Relaxed crystal structures

LaBiZnO4 (P4/nmm), relaxed in r2SCAN+rVV10:
{"group": "P4/nmm", "origin": 2, "cell": {"a": 3.994, "c": 14.318}, "sites": [["La", "2c", 0.25, 0.25, 0.0895], ["Bi", "2c", 0.25, 0.25, 0.7234], ["Zn", "2c", 0.25, 0.25, 0.5089], ["O", "2a", 0.75, 0.25, 0], ["O", "2b", 0.75, 0.25, 0.5], ["O", "4f", 0.75, 0.25, 0.2136]]}

LaBiZnO4 (P212121), relaxed in r2SCAN+rVV10:
{"group": "P2_12_12_1", "cell": {"a": 5.48, "b": 11.686, "c": 7.019}, "sites": [["Bi", "4a", 0.2601, 0.004, -0.0058], ["La", "4a", 0.2325, 0.281, 0.2535], ["Zn", "4a", 0.6843, 0.0998, 0.2548], ["O", "4a", 0.0292, 0.0899, 0.2714], ["O", "4a", 0.4799, 0.4449, 0.2899], ["O", "4a", 0.5219, 0.175, 0.0373], ["O", "4a", 0.4846, 0.158, 0.4753]]}

LaBiZnO4 (P-1), relaxed in r2SCAN+rVV10:
{"group": "P-1", "cell": {"a": 5.625, "b": 5.871, "c": 8.143, "alpha": 100.1, "beta": 93.47, "gamma": 98.47}, "sites": [["La", "2i", 0.2278, 0.4576, 0.3432], ["Bi", "2i", 0.2733, 0.0596, 0.647], ["Zn", "2i", 0.2472, 0.5174, 0.9715], ["O", "2i", 0.0035, 0.2494, 0.5475], ["O", "2i", 0.0086, 0.3314, 0.0987], ["O", "2i", 0.4776, 0.2155, 0.4704], ["O", "2i", 0.4815, 0.3819, 0.8332]]}

LaBiZnO4 (C2221), no spin, relaxed in r2SCAN+rVV10:
{"group": "C222_1", "cell": {"a": 5.738, "b": 12.244, "c": 5.73}, "sites": [["La", "4b", 0, 0.1135, 0.25], ["Bi", "4b", 0, 0.4097, 0.25], ["Zn", "4b", 0, 0.7503, 0.25], ["O", "4a", 0.2591, 0, 0], ["O", "4a", 0.7479, 0, 0], ["O", "8c", 0.2252, 0.2495, 0.9785]]}

LaBiZnO4 (P21/c), relaxed in r2SCAN+rVV10:
{"group": "P2_1/c", "cell": {"a": 8.619, "b": 7.562, "c": 6.901, "beta": 101.58}, "sites": [["La", "4e", 0.9527, 0.1203, 0.2502], ["Zn", "4e", 0.6488, 0.0706, 0.463], ["Bi", "4e", 0.6476, 0.605, 0.4162], ["O", "4e", 0.8656, 0.1046, 0.5789], ["O", "4e", 0.8974, 0.6559, 0.5306], ["O", "4e", 0.6583, 0.0565, 0.1773], ["O", "4e", 0.5643, 0.6655, 0.031]]}

LaBiZnO4 (P21/m), relaxed in r2SCAN+rVV10:
{"group": "P2_1/m", "cell": {"a": 6.555, "b": 3.834, "c": 8.903, "beta": 102.93}, "sites": [["La", "2e", 0.2418, 0.25, 0.0147], ["Bi", "2e", 0.4674, 0.25, 0.6472], ["Zn", "2e", 0.0159, 0.25, 0.3555], ["O", "2e", 0.1133, 0.25, 0.605], ["O", "2e", 0.3323, 0.25, 0.3132], ["O", "2e", 0.5232, 0.25, 0.8835], ["O", "2e", 0.928, 0.25, 0.1215]]}

LaBiZnO4 (Pca21), relaxed in r2SCAN+rVV10:
{"group": "Pca2_1", "cell": {"a": 5.51, "b": 14.316, "c": 5.368}, "sites": [["Zn", "4a", 0.9366, 0.0539, 0], ["La", "4a", 0.0206, 0.2127, 0.4657], ["Bi", "4a", -0.0104, 0.3995, 0.959], ["O", "4a", 0.9026, 0.0558, 0.3715], ["O", "4a", 0.0578, 0.1788, 0.9285], ["O", "4a", 0.2449, 0.3404, 0.2136], ["O", "4a", 0.751, 0.3257, 0.2093]]}

LaBiZnO4 (P-421m), relaxed in r2SCAN+rVV10:
{"group": "P-42_1m", "cell": {"a": 5.446, "c": 14.362}, "sites": [["La", "4e", 0.233, 0.733, 0.2146], ["Bi", "4e", 0.2415, 0.7415, 0.6], ["Zn", "4e", 0.1901, 0.6901, 0.9437], ["O", "2c", 0, 0.5, 0.3455], ["O", "2c", 0, 0.5, 0.6765], ["O", "4d", 0, 0, 0.3335], ["O", "4e", 0.2886, 0.7886, 0.8197], ["O", "4e", 0.3171, 0.8171, 0.0574]]}

LaBiZnO4 (Pca21), relaxed in r2SCAN+rVV10:
{"group": "Pca2_1", "cell": {"a": 5.61, "b": 27.828, "c": 5.494}, "sites": [["Zn", "4a", 0.922, 0.0286, 0], ["Zn", "4a", 0.0714, 0.0834, 0.5009], ["La", "4a", 0.9743, 0.1632, 0.9732], ["La", "4a", 0.0001, 0.4533, 0.4628], ["Bi", "4a", 0.0123, 0.2558, 0.4628], ["Bi", "4a", 0, 0.3549, 0.9629], ["O", "4a", 0.9057, 0.0278, 0.3635], ["O", "4a", 0.0978, 0.0837, 0.8662], ["O", "4a", 0.9359, 0.1458, 0.4225], ["O", "4a", 0.7566, 0.2281, 0.7183], ["O", "4a", 0.2474, 0.2186, 0.7138], ["O", "4a", 0.2499, 0.3886, 0.7128], ["O", "4a", 0.75, 0.3886, 0.7128], ["O", "4a", 0.25, 0.5, 0.7128]]}

LaBiZnO4 (Pca21), relaxed in r2SCAN+rVV10:
{"group": "Pca2_1", "cell": {"a": 5.568, "b": 13.816, "c": 5.592}, "sites": [["Zn", "4a", 0.9566, 0.0521, 0], ["Bi", "4a", 0.0269, 0.1883, 0.5626], ["La", "4a", -0.011, 0.4083, 0.0387], ["O", "4a", 0.8483, 0.0387, 0.3223], ["O", "4a", 0.0931, 0.1926, 0.9688], ["O", "4a", -0.036, 0.329, 0.4926], ["O", "4a", 0.2503, 0.4953, 0.2839]]}

LaBiZnO4 (Pc), relaxed in r2SCAN+rVV10:
{"group": "Pc", "cell": {"a": 6.383, "b": 6.002, "c": 5.903, "beta": 114.79}, "sites": [["La", "2a", 0, 0.2276, 0], ["Bi", "2a", 0.3673, 0.2498, 0.62], ["Zn", "2a", 0.6929, 0.2153, 0.3313], ["O", "2a", 0.2171, 0.024, 0.839], ["O", "2a", 0.413, 0.3752, 0.2733], ["O", "2a", 0.7354, 0.0148, 0.6172], ["O", "2a", 0.9992, 0.372, 0.4208]]}

LaBiZnO4 (Pca21), relaxed in r2SCAN+rVV10:
{"group": "Pca2_1", "cell": {"a": 5.483, "b": 28.732, "c": 5.349}, "sites": [["Zn", "4a", 0.9252, 0.0285, 0.0013], ["Zn", "4a", 0.0682, 0.0832, 0.5], ["La", "4a", 0.9801, 0.1624, 0.962], ["La", "4a", 0.0147, 0.4503, 0.4556], ["Bi", "4a", 0.01, 0.2561, 0.4559], ["Bi", "4a", 0.9919, 0.3567, 0.9556], ["O", "4a", 0.911, 0.0276, 0.3707], ["O", "4a", 0.0906, 0.0837, 0.8736], ["O", "4a", 0.9462, 0.1454, 0.4274], ["O", "4a", 0.7546, 0.226, 0.7102], ["O", "4a", 0.249, 0.2192, 0.7063], ["O", "4a", 0.25, 0.3873, 0.7056], ["O", "4a", 0.75, 0.3931, 0.7056], ["O", "4a", 0.0458, 0.4694, 0.9555]]}

LaBiZnO4 (C2/c), relaxed in r2SCAN+rVV10:
{"group": "C2/c", "cell": {"a": 18.293, "b": 7.97, "c": 6.2, "beta": 100.72}, "sites": [["La", "8f", 0.2306, 0.1347, 0.2364], ["Bi", "8f", 0.0648, 0.168, 0.5027], ["Zn", "8f", 0.0942, 0.4098, 0.9831], ["O", "8f", 0.0678, 0.4014, 0.654], ["O", "8f", 0.078, 0.2124, 0.1753], ["O", "8f", 0.1828, 0.14, 0.581], ["O", "8f", 0.2031, 0.4027, 0.0443]]}

LaBiZnO4 (P21/c), no spin, relaxed in r2SCAN+rVV10:
{"group": "P2_1/c", "cell": {"a": 10.209, "b": 7.683, "c": 6.099, "beta": 115.04}, "sites": [["La", "4e", 0.4469, 0.3922, 0.2143], ["Bi", "4e", 0.1238, 0.409, 0.3237], ["Zn", "4e", 0.2078, 0.6659, 0.8514], ["O", "4e", 0.1273, 0.6547, 0.4913], ["O", "4e", 0.1695, 0.4573, 0.0176], ["O", "4e", 0.3524, 0.3898, 0.527], ["O", "4e", 0.4153, 0.6685, -0.0001]]}

LaBiZnO4 (P21/c), relaxed in r2SCAN+rVV10:
{"group": "P2_1/n", "cell": {"a": 5.828, "b": 7.148, "c": 9.84, "beta": 95.42}, "sites": [["Bi", "4e", 0.2646, 0.3354, 0.5785], ["La", "4e", 0.2856, 0.9965, 0.3039], ["Zn", "4e", 0.2385, 0.7756, 0.5846], ["O", "4e", 0.2918, 0.0451, 0.5558], ["O", "4e", 0.0254, 0.7663, 0.723], ["O", "4e", 0.5502, 0.6747, 0.6198], ["O", "4e", 0.1246, 0.6949, 0.3998]]}

LaBiZnO4 (P212121), relaxed in r2SCAN+rVV10:
{"group": "P2_12_12_1", "cell": {"a": 6.994, "b": 10.179, "c": 5.97}, "sites": [["Bi", "4a", 0.5603, 0.613, 0.0713], ["La", "4a", 0.2555, 0.306, 0.9842], ["Zn", "4a", 0.0162, 0.5832, 0.0244], ["O", "4a", 0.2821, 0.5386, 0.121], ["O", "4a", -0.0154, 0.7049, 0.7713], ["O", "4a", 0.9589, 0.7206, 0.2404], ["O", "4a", 0.905, 0.4205, 0.9337]]}

LaBiZnO4 (P212121), no spin, relaxed in r2SCAN+rVV10:
{"group": "P2_12_12_1", "cell": {"a": 5.404, "b": 10.297, "c": 7.656}, "sites": [["La", "4a", 0.2304, 0.0553, -0.0434], ["Bi", "4a", 0.2383, 0.2881, 0.3043], ["Zn", "4a", 0.698, 0.1127, 0.2245], ["O", "4a", 0.0324, 0.0645, 0.2405], ["O", "4a", 0.4901, 0.4492, 0.33], ["O", "4a", 0.5028, 0.2318, 0.0811], ["O", "4a", 0.4914, 0.1633, 0.438]]}

LaBiZnO4 (Pnma), no spin, relaxed in r2SCAN+rVV10:
{"group": "Pbnm", "cell": {"a": 5.46, "b": 10.856, "c": 7.593}, "sites": [["La", "4a", 0, 0, 0], ["Bi", "4c", 0.9948, 0.2844, 0.25], ["Zn", "4c", 0.4395, 0.1118, 0.25], ["O", "4c", 0.7735, 0.0723, 0.25], ["O", "4c", 0.2421, 0.4437, 0.25], ["O", "8d", 0.2311, 0.1893, 0.0654]]}

LaBiZnO4 (P21), no spin, relaxed in r2SCAN+rVV10:
{"group": "P2_1", "cell": {"a": 5.681, "b": 6.21, "c": 6.658, "beta": 108.15}, "sites": [["La", "2a", 0.2009, 0.73, 0.5327], ["Bi", "2a", 0.6978, 0.398, 0.9173], ["Zn", "2a", 0.2264, 0.3035, 0.28], ["O", "2a", 0.0496, 1.0242, 0.2671], ["O", "2a", -0.0562, 0.4952, 0.2407], ["O", "2a", 0.4479, 0.2156, 0.1191], ["O", "2a", 0.4442, 0.405, 0.5446]]}

LaBiZnO4 (P212121), relaxed in r2SCAN+rVV10:
{"group": "P2_12_12_1", "cell": {"a": 5.405, "b": 10.297, "c": 7.656}, "sites": [["La", "4a", 0.2304, 0.0553, -0.0433], ["Bi", "4a", 0.2384, 0.2881, 0.3042], ["Zn", "4a", 0.6981, 0.1128, 0.2246], ["O", "4a", 0.0325, 0.0647, 0.2406], ["O", "4a", 0.4901, 0.4493, 0.3299], ["O", "4a", 0.5029, 0.2318, 0.0811], ["O", "4a", 0.4914, 0.1633, 0.4381]]}

LaBiZnO4 (P21/c), relaxed in r2SCAN+rVV10:
{"group": "P2_1/c", "cell": {"a": 7.326, "b": 10.349, "c": 5.916, "beta": 108.17}, "sites": [["La", "4e", 0.2407, 0.0595, 0.4222], ["Bi", "4e", 0.351, 0.6411, 0.4792], ["Zn", "4e", 0.0819, 0.1582, 0.8553], ["O", "4e", 0.1191, 0.5251, 0.2718], ["O", "4e", 0.1949, 0.6607, 0.7463], ["O", "4e", 0.2049, 0.2445, 0.155], ["O", "4e", 0.4907, 0.0117, 0.2442]]}

La2ZnO4 (P212121), no spin, relaxed in r2SCAN+rVV10:
{"group": "P2_12_12_1", "cell": {"a": 5.622, "b": 10.365, "c": 7.34}, "sites": [["La", "4a", 0.2254, 0.0509, -0.0321], ["La", "4a", 0.2129, 0.2965, 0.2953], ["Zn", "4a", 0.6838, 0.1125, 0.2231], ["O", "4a", 0.0093, 0.0603, 0.253], ["O", "4a", 0.5043, 0.448, 0.3094], ["O", "4a", 0.5421, 0.2159, 0.0293], ["O", "4a", 0.488, 0.1596, 0.4455]]}

La2ZnO4 (P21/c), no spin, relaxed in r2SCAN+rVV10:
{"group": "P2_1/c", "cell": {"a": 7.003, "b": 10.82, "c": 5.941, "beta": 109.69}, "sites": [["La", "4e", 0.2305, 0.0515, 0.4074], ["La", "4e", 0.3776, 0.6487, 0.474], ["Zn", "4e", 0.0922, 0.1673, 0.8433], ["O", "4e", 0.1181, 0.5088, 0.2742], ["O", "4e", 0.203, 0.675, 0.7638], ["O", "4e", 0.2496, 0.2485, 0.1534], ["O", "4e", 0.4952, 0.0158, 0.2551]]}
